Relaxed structures: Cmcm DyCl3(001) on P63/mmc SrIn2P2(0001)

4 cells of DyCl3(001) on 6 of SrIn2P2(0001), with [3-10] along [11-20]; the film is strained by +0.9% and −2.5% in the plane and +1.0% along its normal. The learned potential PET-MAD placed the film on the substrate, for up to three pairs of terminations. DFT then relaxed up to 6 Å on each side of the interface, with the rest of the substrate held and the rest of the film rigid, and the same atoms of each slab alone.

The strained slab of Cmcm DyCl3(001) alone (60 Cl and 20 Dy atoms), relaxed in r2SCAN+rVV10:
80
Lattice="-8.2152 0 0 2.0538 -10.6718 0 0 0 33.6" pbc="T T F"
Cl -1.978 -10.138 6.614
Cl -4.547 -7.47 6.614
Cl -7.112 -4.8 6.614
Cl -1.462 -2.131 6.614
Cl 0.11 -8.143 8.148
Cl -2.457 -5.477 8.147
Cl -5.022 -2.808 8.147
Cl -7.589 -0.138 8.148
Dy -2.567 -8.14 8.293
Dy -5.134 -5.471 8.293
Dy 0.516 -2.802 8.294
Dy -2.051 -0.134 8.294
Cl -2.205 -10.354 9.844
Cl -4.773 -7.686 9.844
Cl 0.875 -5.017 9.844
Cl -1.691 -2.35 9.843
Cl 0.86 -9.985 10.954
Cl -1.708 -7.317 10.954
Cl -4.275 -4.649 10.954
Cl -6.842 -1.981 10.954
Cl -3.997 -9.499 12.526
Dy -1.357 -9.543 12.528
Dy -3.924 -6.875 12.528
Cl -6.564 -6.831 12.526
Dy -6.491 -4.207 12.528
Cl -0.917 -4.163 12.526
Cl -3.484 -1.495 12.526
Dy -0.843 -1.539 12.528
Cl 0.864 -9.976 14.089
Cl -1.703 -7.309 14.089
Cl -4.271 -4.641 14.089
Cl -6.838 -1.973 14.089
Cl -2.182 -10.329 15.239
Cl -4.749 -7.661 15.239
Cl 0.899 -4.994 15.239
Cl -1.668 -2.326 15.239
Dy -2.527 -8.097 16.801
Cl 0.111 -8.14 16.803
Cl -2.456 -5.472 16.803
Dy -5.095 -5.429 16.801
Dy -7.662 -2.761 16.801
Cl -5.023 -2.804 16.803
Cl -7.591 -0.136 16.803
Dy -2.014 -0.093 16.801
Cl -2.183 -10.33 18.361
Cl -4.75 -7.662 18.361
Cl 0.898 -4.994 18.361
Cl -1.669 -2.326 18.361
Cl 0.861 -9.978 19.514
Cl -1.706 -7.31 19.514
Cl -4.273 -4.642 19.514
Cl -6.841 -1.974 19.514
Cl -3.997 -9.499 21.075
Dy -1.357 -9.543 21.077
Dy -3.924 -6.875 21.077
Cl -6.564 -6.831 21.075
Dy -6.491 -4.207 21.077
Cl -0.917 -4.163 21.075
Cl -3.484 -1.495 21.075
Dy -0.843 -1.539 21.077
Cl 0.862 -9.985 22.649
Cl -1.706 -7.317 22.649
Cl -4.273 -4.649 22.649
Cl -6.84 -1.981 22.649
Cl -2.205 -10.358 23.787
Cl -4.772 -7.69 23.787
Cl 0.876 -5.022 23.787
Cl -1.691 -2.354 23.787
Dy -2.563 -8.139 25.335
Dy -5.13 -5.471 25.335
Dy 0.518 -2.804 25.335
Dy -2.05 -0.136 25.335
Cl 0.107 -8.149 25.491
Cl -2.46 -5.481 25.491
Cl -5.027 -2.813 25.491
Cl -7.595 -0.145 25.491
Cl -1.985 -10.148 27.023
Cl -4.552 -7.48 27.023
Cl -7.119 -4.812 27.023
Cl -1.471 -2.144 27.023
